Relaxed structures from a DFT study of Li on Al's site in Al2O3 (R-3c)

They can include metastable forms and reference structures, such as a clean host or a free molecule. Learned potentials proposed many of the starting structures, and made any amorphous part.

A periodic cell (Al75LiO114), relaxed in HSE06:
190
Lattice="4.7529 10.9763 -4.3267 7.1293 -9.6043 -4.3267 -11.8822 -1.372 -4.3267" pbc="T T T"
O -0.715 -1.478 -11.897
O 1.744 0.162 -11.894
O -0.887 1.377 -11.891
Al -0.001 -0.01 -11.064
Al 0.002 -2.752 -10.569
Al -2.384 1.372 -10.555
Al 2.255 1.386 -10.487
O 0.737 -1.242 -9.752
O 3.32 0.047 -9.822
O 5.482 1.255 -9.768
O 3.133 2.821 -9.782
O -1.662 -5.356 -9.749
O -3.838 -4.106 -9.729
O 0.918 -4.123 -9.738
O -1.653 -2.838 -9.737
O 3.103 -2.849 -9.745
O -4.045 -1.259 -9.715
O 5.483 -1.271 -9.732
O -1.463 -0.002 -9.727
O -4.041 1.261 -9.712
O 0.673 1.267 -9.716
O -1.655 2.85 -9.719
O -3.829 4.109 -9.732
O 0.934 4.094 -9.745
O -1.639 5.359 -9.736
Al -0.012 -5.551 -8.895
Al -4.751 -5.479 -8.888
Al -2.39 -1.369 -8.883
Al 2.385 -1.365 -8.914
Al 7.142 -1.37 -8.885
Al -4.768 2.748 -8.884
Al 4.769 2.749 -8.912
Al -0.021 2.765 -8.868
Al -2.375 6.833 -8.895
Al -4.717 -8.236 -8.423
Al -2.362 -4.111 -8.407
Al 2.361 -4.12 -8.417
Al -4.777 0.005 -8.386
Al -0.022 0.001 -8.401
Al 4.767 0.015 -8.426
Al 9.511 0.007 -8.4
Al -2.393 4.101 -8.407
Al 2.376 4.126 -8.42
Al -4.741 8.234 -8.423
Li 0.154 -8 -8.259
O -2.989 -8.383 -7.583
O -5.459 -6.764 -7.564
O -3.303 -5.481 -7.568
O 1.471 -5.489 -7.575
O -5.486 -4.229 -7.57
O -0.725 -4.172 -7.576
O 4.021 -4.219 -7.578
O -3.115 -2.627 -7.56
O 1.652 -2.615 -7.584
O 6.396 -2.622 -7.571
O -0.93 -1.36 -7.567
O 3.832 -1.352 -7.598
O 8.585 -1.365 -7.561
O -3.119 -0.113 -7.561
O 1.656 -0.097 -7.601
O 6.404 -0.102 -7.574
O -0.74 1.487 -7.559
O 4.024 1.482 -7.588
O -3.32 2.727 -7.561
O 1.457 2.744 -7.585
O 6.211 2.735 -7.571
O -5.481 4.006 -7.601
O -0.738 4 -7.567
O 4.025 3.995 -7.584
O -7.857 5.612 -7.577
O -3.106 5.588 -7.571
O 1.643 5.595 -7.57
O -0.918 6.843 -7.571
O -5.668 6.868 -7.573
O -3.084 8.108 -7.583
O -0.752 -6.618 -7.539
O -5.7 -1.358 -7.513
O -5.53 1.44 -7.511
O 8.795 1.486 -7.539
O 8.795 4.004 -7.548
Al -2.329 -6.841 -6.757
Al -2.264 9.544 -6.754
Al -7.117 -6.861 -6.726
Al 2.385 -6.867 -6.733
Al -4.758 -2.751 -6.715
Al -0.001 -2.731 -6.737
Al 4.746 -2.738 -6.742
Al 9.506 -2.734 -6.724
Al -2.393 1.364 -6.714
Al 2.376 1.378 -6.731
Al 7.132 1.373 -6.714
Al -7.23 1.478 -6.689
Al -4.763 5.476 -6.732
Al 0.001 5.482 -6.726
Al 4.753 5.484 -6.743
Al -4.738 -5.499 -6.251
Al -0.005 -5.482 -6.27
Al -7.191 -1.475 -6.283
Al 2.373 -1.369 -6.263
Al 4.753 2.742 -6.258
Al -9.547 2.78 -6.273
Al -2.379 6.839 -6.252
Al 7.132 6.846 -6.253
Al 2.377 6.858 -6.252
Al 2.429 -9.573 -6.199
Al 4.757 -5.487 -6.246
Al -2.394 -1.368 -6.235
Al 7.126 -1.37 -6.243
Al -4.775 2.728 -6.234
Al -0.011 2.738 -6.24
O -8.673 1.397 -5.552
O -8.832 -1.53 -5.467
O -6.402 2.648 -5.479
O 0.937 -6.858 -5.404
O 5.687 -6.858 -5.403
O -1.651 -5.601 -5.38
O 3.116 -5.598 -5.403
O 7.847 -5.593 -5.402
O -8.78 -4.021 -5.412
O -4.017 -4.007 -5.403
O 0.729 -4 -5.414
O 5.482 -3.999 -5.408
O -6.216 -2.785 -5.413
O -1.46 -2.734 -5.399
O 3.297 -2.741 -5.423
O -4.053 -1.468 -5.387
O 0.73 -1.478 -5.419
O 5.476 -1.473 -5.406
O -1.65 0.112 -5.406
O 3.101 0.116 -5.413
O -3.856 1.343 -5.388
O 0.919 1.368 -5.421
O 5.665 1.371 -5.401
O -1.662 2.629 -5.403
O 3.104 2.63 -5.417
O -4.026 4.226 -5.415
O 0.719 4.232 -5.422
O 5.478 4.222 -5.414
O -1.459 5.484 -5.405
O 3.293 5.491 -5.428
O 5.479 6.748 -5.416
O 0.726 6.753 -5.407
O 3.109 8.339 -5.403
O 0.945 9.611 -5.374
O 3.144 -8.113 -5.348
O -6.648 -0.143 -5.022
Al -9.449 0.047 -4.684
Al -2.363 -4.118 -4.561
Al 2.375 -4.122 -4.577
Al 0.001 -0.001 -4.568
Al 4.741 0.009 -4.573
Al -2.387 4.116 -4.56
Al 2.367 4.123 -4.585
Al 4.757 8.23 -4.565
Al 4.783 -8.225 -4.544
Al -4.717 0.002 -4.418
Al 2.393 -6.865 -4.083
Al -4.728 -2.773 -4.082
Al 4.753 -2.755 -4.099
Al 0 -2.749 -4.096
Al -2.369 1.373 -4.072
Al 2.374 1.384 -4.08
Al -0.011 5.496 -4.087
Al 4.748 5.503 -4.103
O -7.559 -0.172 -3.857
O 1.646 -2.867 -3.255
O 4.005 -1.279 -3.266
O 1.451 0.001 -3.257
O 1.609 2.874 -3.296
O 3.798 4.16 -3.293
O 1.629 5.397 -3.25
O 1.655 -5.383 -3.244
O -0.913 -4.12 -3.248
O 3.837 -4.122 -3.248
O -3.083 -2.87 -3.238
O -5.368 -1.326 -3.175
O -0.709 -1.267 -3.24
O -3.218 -0.023 -3.218
O -5.324 1.222 -3.171
O -0.721 1.26 -3.245
O 4.034 1.261 -3.213
O -3.083 2.864 -3.235
O -0.922 4.126 -3.243
Al -2.348 -1.39 -2.387
Al 2.341 -1.393 -2.418
Al -0.007 2.748 -2.414
Al 0.001 0.003 -1.923
O 0.911 -1.376 -1.076
O -1.628 -0.111 -1.058
O 0.734 1.488 -1.088

A periodic cell (Al75LiO114, charge -1, net moment 1 μB), relaxed in HSE06:
190
Lattice="4.7529 10.9763 -4.3267 7.1293 -9.6043 -4.3267 -11.8822 -1.372 -4.3267" pbc="T T T"
O -0.731 -1.485 -11.894
O 1.648 0.112 -11.897
O -0.921 1.375 -11.9
Al -0.002 0.002 -11.06
Al -0.001 -2.747 -10.582
Al -2.374 1.374 -10.579
Al 2.374 1.376 -10.587
O -1.653 -5.376 -9.734
O -3.837 -4.103 -9.721
O 0.921 -4.12 -9.737
O -1.646 -2.855 -9.734
O 3.104 -2.846 -9.726
O -4.013 -1.257 -9.735
O 0.721 -1.262 -9.743
O 5.473 -1.259 -9.724
O -1.455 -0.001 -9.738
O 3.298 0.001 -9.741
O -4.018 1.264 -9.733
O 0.727 1.26 -9.742
O 5.479 1.263 -9.733
O -1.651 2.861 -9.741
O 3.104 2.855 -9.742
O -3.833 4.119 -9.734
O 0.919 4.119 -9.742
O -1.652 5.381 -9.731
Al -4.755 -5.482 -8.883
Al -0.005 -5.497 -8.901
Al -2.37 -1.373 -8.888
Al 2.36 -1.354 -8.918
Al 7.128 -1.373 -8.886
Al -4.754 2.747 -8.892
Al -0.001 2.747 -8.896
Al 4.748 2.749 -8.892
Al -2.38 6.866 -8.894
Al -4.752 -8.225 -8.424
Al -2.379 -4.119 -8.417
Al 2.376 -4.127 -8.423
Al -4.736 0.005 -8.407
Al 0.002 0.009 -8.408
Al 4.754 0.015 -8.416
Al 9.507 0.002 -8.415
Al -2.378 4.119 -8.412
Al 2.377 4.117 -8.416
Al -4.76 8.233 -8.424
O -0.921 -9.605 -7.572
O -3.105 -8.343 -7.573
O -0.727 -6.751 -7.573
O -5.487 -6.747 -7.564
O -3.298 -5.482 -7.564
O 1.456 -5.492 -7.575
O -5.482 -4.229 -7.563
O -0.731 -4.235 -7.576
O 4.018 -4.221 -7.571
O 1.63 -2.651 -7.588
O -3.09 -2.634 -7.565
O 6.399 -2.629 -7.566
O -5.616 -1.392 -7.566
O -0.917 -1.373 -7.572
O 8.58 -1.359 -7.565
O -3.093 -0.11 -7.567
O 1.653 -0.125 -7.584
O 6.398 -0.109 -7.568
O -5.465 1.487 -7.569
O -0.748 1.493 -7.602
O 4.016 1.472 -7.571
O 8.779 1.486 -7.572
O -3.296 2.749 -7.57
O 6.21 2.739 -7.574
O 1.442 2.757 -7.599
O -5.484 4.005 -7.575
O -0.735 4.011 -7.576
O 4.039 4.015 -7.606
O 8.777 4.004 -7.572
O -7.853 5.602 -7.57
O -3.109 5.602 -7.569
O 1.647 5.598 -7.573
O -5.671 6.858 -7.566
O -0.924 6.86 -7.568
O -3.107 8.121 -7.57
O 3.832 -1.361 -7.547
Al -7.141 1.352 -6.754
Al -7.133 -6.86 -6.729
Al -2.379 -6.859 -6.734
Al 2.38 -6.862 -6.732
Al -4.735 -2.75 -6.72
Al -0.028 -2.76 -6.727
Al 4.763 -2.752 -6.713
Al 9.505 -2.735 -6.732
Al -2.37 1.376 -6.726
Al 2.346 1.427 -6.669
Al 7.131 1.373 -6.725
Al -4.757 5.483 -6.736
Al -0.002 5.482 -6.723
Al 4.749 5.481 -6.73
Al -2.379 9.606 -6.733
Al 0 -5.497 -6.253
Al 4.757 -5.492 -6.251
Al 2.318 -1.464 -6.307
Al -9.531 2.749 -6.269
Al -4.756 2.739 -6.251
Al 0 2.736 -6.253
Al 2.377 -9.603 -6.247
Al -4.757 -5.49 -6.247
Al -7.125 -1.351 -6.235
Al -2.366 -1.359 -6.236
Al 7.128 -1.365 -6.241
Al 4.749 2.742 -6.249
Al 2.377 6.844 -6.236
Al -2.377 6.86 -6.249
Al 7.125 6.864 -6.249
O 3.213 -0.004 -5.56
O 0.898 1.346 -5.505
O 3.13 2.653 -5.489
O 3.108 -8.123 -5.406
O 0.926 -6.865 -5.414
O 5.671 -6.859 -5.408
O -1.651 -5.598 -5.414
O 3.106 -5.604 -5.41
O 7.845 -5.582 -5.374
O -8.777 -4.006 -5.41
O -4.026 -4.006 -5.403
O 0.723 -4.013 -5.412
O 5.477 -4 -5.403
O -1.458 -2.75 -5.41
O 3.286 -2.764 -5.419
O -6.206 -2.739 -5.403
O -8.779 -1.489 -5.402
O -4.013 -1.485 -5.394
O 0.727 -1.5 -5.417
O 5.48 -1.476 -5.393
O -6.382 0.112 -5.377
O -1.633 0.116 -5.403
O -8.58 1.372 -5.409
O -3.825 1.372 -5.406
O 5.691 1.368 -5.408
O -6.398 2.632 -5.408
O -1.65 2.638 -5.412
O -4.024 4.23 -5.41
O 0.72 4.229 -5.415
O 5.491 4.227 -5.417
O -1.46 5.493 -5.407
O 3.295 5.47 -5.407
O 5.477 6.745 -5.409
O 0.721 6.753 -5.409
O 3.096 8.334 -5.398
O 0.917 9.604 -5.404
Al 4.761 -8.235 -4.572
Al -2.377 -4.118 -4.558
Al 2.369 -4.127 -4.562
Al -9.509 0.004 -4.585
Al -4.741 0.003 -4.557
Al 0.082 0.044 -4.562
Al 2.376 4.015 -4.564
Al -2.37 4.118 -4.565
Al 4.749 8.226 -4.565
Al 4.796 0.032 -4.483
Al 2.378 -6.867 -4.087
Al -4.753 -2.745 -4.079
Al -0.006 -2.733 -4.076
Al 4.75 -2.741 -4.081
Al -7.126 1.368 -4.098
Al -2.357 1.363 -4.088
Al 0.021 5.484 -4.079
Al 4.735 5.476 -4.092
Li 2.357 1.442 -3.835
O 4.027 -1.268 -3.253
O 1.65 -5.385 -3.247
O -0.923 -4.12 -3.244
O 3.832 -4.119 -3.246
O -3.11 -2.864 -3.239
O 1.648 -2.874 -3.245
O -5.478 -1.265 -3.232
O -0.761 -1.281 -3.244
O 1.405 -0.088 -3.239
O -3.298 0.001 -3.24
O 4.138 1.219 -3.215
O -5.478 1.261 -3.237
O -0.722 1.268 -3.249
O -3.103 2.854 -3.248
O 1.605 2.982 -3.205
O -0.936 4.13 -3.24
O 3.841 4.111 -3.248
O 1.651 5.431 -3.242
Al -2.378 -1.379 -2.402
Al 2.367 -1.359 -2.423
Al 0.019 2.75 -2.42
Al 0.016 -0.017 -1.948
O 0.915 -1.387 -1.06
O -1.645 -0.116 -1.082
O 0.725 1.484 -1.083

A periodic cell (Al75LiO114, charge -2), relaxed in HSE06:
190
Lattice="4.7529 10.9763 -4.3267 7.1293 -9.6043 -4.3267 -11.8822 -1.372 -4.3267" pbc="T T T"
O -0.733 -1.484 -11.89
O 1.647 0.111 -11.898
O -0.922 1.375 -11.899
Al 0.001 0.001 -11.055
Al 0.002 -2.744 -10.576
Al -2.374 1.374 -10.577
Al 2.376 1.372 -10.585
O -1.653 -5.374 -9.73
O -3.836 -4.102 -9.72
O 0.917 -4.12 -9.735
O -1.646 -2.853 -9.731
O 3.098 -2.859 -9.742
O -4.017 -1.258 -9.736
O 0.727 -1.263 -9.739
O 5.482 -1.259 -9.74
O -1.455 -0.002 -9.74
O 3.298 -0.001 -9.746
O -4.017 1.264 -9.735
O 0.726 1.26 -9.746
O 5.483 1.262 -9.739
O -1.649 2.863 -9.742
O 3.104 2.857 -9.746
O -3.832 4.119 -9.737
O 0.918 4.118 -9.739
O -1.651 5.382 -9.735
Al -4.757 -5.481 -8.886
Al -0.005 -5.495 -8.897
Al -2.374 -1.367 -8.885
Al 2.375 -1.366 -8.889
Al 7.124 -1.372 -8.885
Al -4.754 2.742 -8.893
Al 0.006 2.742 -8.889
Al 4.748 2.74 -8.889
Al -2.38 6.867 -8.897
Al -4.75 -8.227 -8.426
Al -2.374 -4.117 -8.412
Al 2.375 -4.117 -8.416
Al -4.768 -0.015 -8.407
Al 0.013 0.008 -8.403
Al 4.739 0.007 -8.403
Al 9.505 0.003 -8.412
Al -2.377 4.117 -8.416
Al 2.376 4.101 -8.403
Al -4.76 8.232 -8.426
O -0.92 -9.605 -7.572
O -3.104 -8.343 -7.572
O -5.485 -6.748 -7.564
O -0.726 -6.749 -7.572
O -3.296 -5.483 -7.563
O 1.457 -5.49 -7.573
O -5.48 -4.232 -7.567
O -0.724 -4.228 -7.572
O 4.021 -4.23 -7.574
O -3.091 -2.635 -7.564
O 1.645 -2.643 -7.577
O 6.402 -2.631 -7.57
O -5.629 -1.399 -7.566
O -0.918 -1.37 -7.571
O 3.839 -1.4 -7.611
O 8.58 -1.359 -7.564
O -3.104 -0.113 -7.57
O 1.653 -0.12 -7.588
O 6.398 -0.11 -7.571
O -5.467 1.489 -7.569
O -0.757 1.491 -7.611
O 4.03 1.492 -7.588
O 8.776 1.487 -7.572
O -3.298 2.749 -7.574
O 1.446 2.745 -7.588
O 6.218 2.747 -7.577
O -5.484 4.007 -7.575
O -0.735 4.012 -7.577
O 4.046 4.026 -7.611
O 8.778 4.007 -7.573
O -7.854 5.603 -7.567
O -3.107 5.599 -7.573
O 1.648 5.596 -7.571
O -5.673 6.857 -7.564
O -0.923 6.857 -7.572
O -3.106 8.119 -7.572
Al -7.145 1.35 -6.754
Al -7.132 -6.857 -6.732
Al -2.377 -6.861 -6.728
Al 2.38 -6.86 -6.732
Al -4.743 -2.746 -6.728
Al 0.005 -2.742 -6.722
Al 4.751 -2.74 -6.73
Al 9.502 -2.734 -6.728
Al -2.373 1.372 -6.73
Al 7.125 1.375 -6.722
Al -4.755 5.485 -6.732
Al -0.001 5.483 -6.722
Al 4.75 5.485 -6.73
Al -2.378 9.605 -6.728
Al 2.376 1.372 -6.588
Al 0 -5.491 -6.25
Al 4.761 -5.489 -6.253
Al -7.118 -1.352 -6.27
Al 2.38 -1.366 -6.258
Al -9.529 2.745 -6.271
Al -4.758 2.737 -6.253
Al 0.003 2.738 -6.258
Al 4.746 2.744 -6.258
Al -2.379 6.862 -6.25
Al 7.126 6.868 -6.253
Al 2.375 -9.603 -6.249
Al -4.754 -5.49 -6.249
Al -2.363 -1.364 -6.236
Al 7.115 -1.365 -6.236
Al 2.377 6.844 -6.236
O 3.135 0.057 -5.493
O 0.857 1.373 -5.493
O 3.136 2.687 -5.493
O 3.109 -8.121 -5.408
O 0.927 -6.864 -5.415
O 5.671 -6.858 -5.406
O -1.651 -5.599 -5.413
O 3.107 -5.601 -5.41
O 7.846 -5.582 -5.376
O -8.779 -4.008 -5.406
O -4.025 -4.008 -5.405
O 0.726 -4.013 -5.408
O 5.48 -4.002 -5.408
O -1.458 -2.753 -5.41
O 3.294 -2.757 -5.419
O -6.204 -2.741 -5.404
O -8.777 -1.49 -5.402
O -4.012 -1.487 -5.394
O 0.724 -1.498 -5.413
O 5.472 -1.477 -5.403
O -6.382 0.112 -5.376
O -1.639 0.115 -5.403
O -8.58 1.376 -5.402
O -3.83 1.371 -5.408
O 5.688 1.376 -5.413
O -6.398 2.634 -5.406
O -1.659 2.642 -5.419
O -4.028 4.226 -5.41
O 0.717 4.238 -5.413
O 5.493 4.232 -5.419
O -1.462 5.494 -5.408
O 3.296 5.478 -5.403
O 5.478 6.747 -5.408
O 0.721 6.755 -5.41
O 3.094 8.334 -5.394
O 0.917 9.605 -5.405
Al 4.76 -8.233 -4.57
Al -2.374 -4.121 -4.558
Al 2.374 -4.114 -4.567
Al -9.506 0 -4.588
Al -4.745 0 -4.56
Al 0.09 0.05 -4.561
Al 4.664 0.053 -4.561
Al 2.374 4.013 -4.561
Al -2.374 4.117 -4.567
Al 4.748 8.225 -4.56
Al 2.377 -6.861 -4.089
Al -4.755 -2.746 -4.085
Al -0.006 -2.723 -4.08
Al 4.752 -2.724 -4.093
Al -7.127 1.367 -4.099
Al -2.359 1.363 -4.092
Al 0.021 5.483 -4.08
Al 4.735 5.477 -4.092
Li 2.376 1.372 -3.929
O 1.652 -5.379 -3.247
O -0.923 -4.116 -3.243
O 3.835 -4.114 -3.248
O -3.114 -2.866 -3.238
O 1.646 -2.87 -3.243
O -5.478 -1.265 -3.236
O -0.774 -1.286 -3.239
O 4.022 -1.272 -3.241
O 1.374 -0.085 -3.207
O -3.302 0.001 -3.24
O 4.139 1.233 -3.207
O -5.478 1.263 -3.238
O -0.736 1.269 -3.241
O -3.105 2.852 -3.248
O 1.615 2.969 -3.207
O -0.933 4.125 -3.243
O 3.843 4.119 -3.241
O 1.65 5.429 -3.239
Al -2.384 -1.38 -2.401
Al 2.365 -1.348 -2.427
Al 0.026 2.742 -2.427
Al 0.011 -0.02 -1.944
O -1.649 -0.116 -1.077
O 0.721 1.486 -1.075
O 0.911 -1.39 -1.049

A periodic cell (Al75LiO114), relaxed in DD-r2SCAN (32.2% exact exchange):
190
Lattice="4.7188 10.8976 -4.2966 7.0782 -9.5354 -4.2966 -11.797 -1.3622 -4.2966" pbc="T T T"
O -0.711 -1.466 -11.816
O 1.731 0.16 -11.811
O -0.881 1.367 -11.809
Al -0.001 -0.01 -10.987
Al 0.001 -2.731 -10.497
Al -2.367 1.363 -10.484
Al 2.239 1.377 -10.417
O 3.295 0.047 -9.755
O -1.65 -5.318 -9.682
O -3.811 -4.077 -9.662
O 0.91 -4.093 -9.671
O -1.642 -2.816 -9.67
O 3.081 -2.827 -9.678
O 5.444 -1.262 -9.665
O 0.731 -1.234 -9.685
O -1.453 -0.002 -9.661
O 5.443 1.247 -9.7
O -1.643 2.829 -9.652
O 3.109 2.8 -9.713
O -3.803 4.08 -9.665
O 0.926 4.065 -9.678
O -1.627 5.322 -9.668
O -4.016 -1.251 -9.648
O -4.012 1.253 -9.646
O 0.668 1.259 -9.649
Al 2.368 -1.354 -8.852
Al 4.734 2.729 -8.85
Al -0.012 -5.511 -8.832
Al -4.718 -5.44 -8.826
Al -2.373 -1.359 -8.821
Al 7.09 -1.36 -8.824
Al -4.734 2.729 -8.822
Al -0.022 2.745 -8.806
Al -2.359 6.784 -8.833
Al -4.683 -8.177 -8.365
Al -2.346 -4.081 -8.35
Al 2.343 -4.089 -8.36
Al 4.733 0.015 -8.368
Al -2.376 4.072 -8.35
Al 2.359 4.096 -8.363
Al -4.708 8.175 -8.366
Al -4.742 0.004 -8.33
Al -0.022 0.001 -8.344
Al 9.442 0.007 -8.344
O -2.97 -8.322 -7.531
O -5.421 -6.715 -7.513
O -0.748 -6.573 -7.488
O -3.279 -5.442 -7.516
O 1.46 -5.448 -7.522
O -5.447 -4.198 -7.518
O 3.991 -4.187 -7.526
O -0.721 -4.142 -7.524
O -3.094 -2.608 -7.508
O 1.639 -2.597 -7.532
O 6.35 -2.604 -7.519
O 8.524 -1.355 -7.509
O -5.659 -1.348 -7.462
O -0.923 -1.35 -7.515
O 3.805 -1.342 -7.546
O -3.097 -0.111 -7.51
O 1.643 -0.095 -7.548
O 6.357 -0.101 -7.521
O -5.491 1.43 -7.461
O -0.735 1.475 -7.507
O 3.995 1.471 -7.536
O 8.731 1.475 -7.488
O -3.295 2.708 -7.51
O 1.447 2.725 -7.533
O 6.167 2.716 -7.519
O -5.442 3.978 -7.548
O -0.733 3.973 -7.515
O 3.995 3.967 -7.532
O 8.731 3.976 -7.497
O -3.085 5.548 -7.519
O -7.802 5.571 -7.525
O 1.631 5.555 -7.518
O -5.627 6.819 -7.521
O -0.911 6.794 -7.519
O -3.063 8.051 -7.531
Al -7.067 -6.812 -6.679
Al -2.313 -6.792 -6.71
Al 2.366 -6.817 -6.687
Al -4.725 -2.73 -6.669
Al -0.002 -2.712 -6.69
Al 4.711 -2.718 -6.695
Al 9.437 -2.714 -6.677
Al -2.375 1.354 -6.667
Al 2.359 1.369 -6.684
Al 7.081 1.364 -6.668
Al -4.729 5.437 -6.685
Al 0.001 5.443 -6.68
Al 4.719 5.445 -6.695
Al -2.249 9.477 -6.705
Al -7.177 1.467 -6.643
Al 2.41 -9.505 -6.16
Al -4.705 -5.459 -6.209
Al -0.006 -5.443 -6.228
Al 4.722 -5.448 -6.205
Al -7.14 -1.463 -6.241
Al -2.377 -1.358 -6.193
Al 2.356 -1.358 -6.221
Al 7.075 -1.36 -6.201
Al -4.739 2.709 -6.193
Al -0.012 2.719 -6.198
Al 4.718 2.723 -6.216
Al -9.477 2.761 -6.23
Al -2.362 6.791 -6.21
Al 2.359 6.81 -6.21
Al 7.08 6.797 -6.211
O -8.61 1.387 -5.511
O 0.928 -6.808 -5.367
O 5.645 -6.808 -5.366
O 3.093 -5.556 -5.366
O 7.791 -5.552 -5.365
O -8.717 -3.993 -5.375
O -3.989 -3.978 -5.367
O 0.723 -3.971 -5.377
O 5.443 -3.97 -5.371
O -6.173 -2.763 -5.375
O -1.451 -2.714 -5.363
O 3.272 -2.721 -5.386
O -8.768 -1.518 -5.43
O -4.025 -1.456 -5.351
O 0.724 -1.466 -5.382
O 5.436 -1.462 -5.369
O -1.638 0.111 -5.369
O 3.079 0.115 -5.376
O -3.829 1.334 -5.352
O 0.911 1.359 -5.384
O 5.623 1.361 -5.364
O -6.355 2.63 -5.442
O -1.65 2.611 -5.366
O 3.082 2.612 -5.379
O -3.997 4.196 -5.378
O 0.714 4.201 -5.384
O 5.438 4.191 -5.377
O -1.449 5.445 -5.368
O 3.269 5.452 -5.39
O 0.721 6.705 -5.37
O 5.44 6.701 -5.378
O 3.086 8.279 -5.366
O 3.12 -8.056 -5.313
O -1.64 -5.559 -5.344
O 0.936 9.542 -5.339
O -6.603 -0.14 -4.985
Al -9.383 0.046 -4.65
Al 2.35 4.094 -4.553
Al 4.748 -8.166 -4.513
Al -2.347 -4.088 -4.53
Al 2.357 -4.092 -4.545
Al 0 -0.001 -4.536
Al 4.706 0.009 -4.541
Al -2.37 4.087 -4.528
Al 4.722 8.171 -4.533
Al -4.686 0.004 -4.39
Al 2.375 -6.814 -4.057
Al -4.694 -2.752 -4.055
Al -0.001 -2.729 -4.069
Al 4.718 -2.735 -4.071
Al 2.357 1.374 -4.053
Al -0.011 5.456 -4.06
Al 4.714 5.463 -4.076
Al -2.353 1.363 -4.045
Li -6.931 1.591 -3.916
O -7.506 -0.173 -3.828
O 1.598 2.853 -3.272
O 3.771 4.129 -3.269
O 1.642 -5.344 -3.222
O -0.907 -4.09 -3.226
O 3.809 -4.092 -3.226
O -3.062 -2.848 -3.217
O 1.633 -2.845 -3.233
O -5.332 -1.316 -3.155
O -0.705 -1.258 -3.218
O 3.975 -1.27 -3.244
O -3.197 -0.021 -3.197
O 1.441 0.001 -3.234
O -5.29 1.215 -3.152
O -0.717 1.252 -3.223
O 4.004 1.253 -3.19
O -3.063 2.843 -3.214
O -0.916 4.097 -3.221
O 1.617 5.359 -3.228
Al -2.333 -1.38 -2.371
Al 2.325 -1.382 -2.401
Al -0.007 2.729 -2.396
Al 0 0.004 -1.911
O 0.903 -1.366 -1.07
O -1.617 -0.11 -1.052
O 0.729 1.476 -1.081
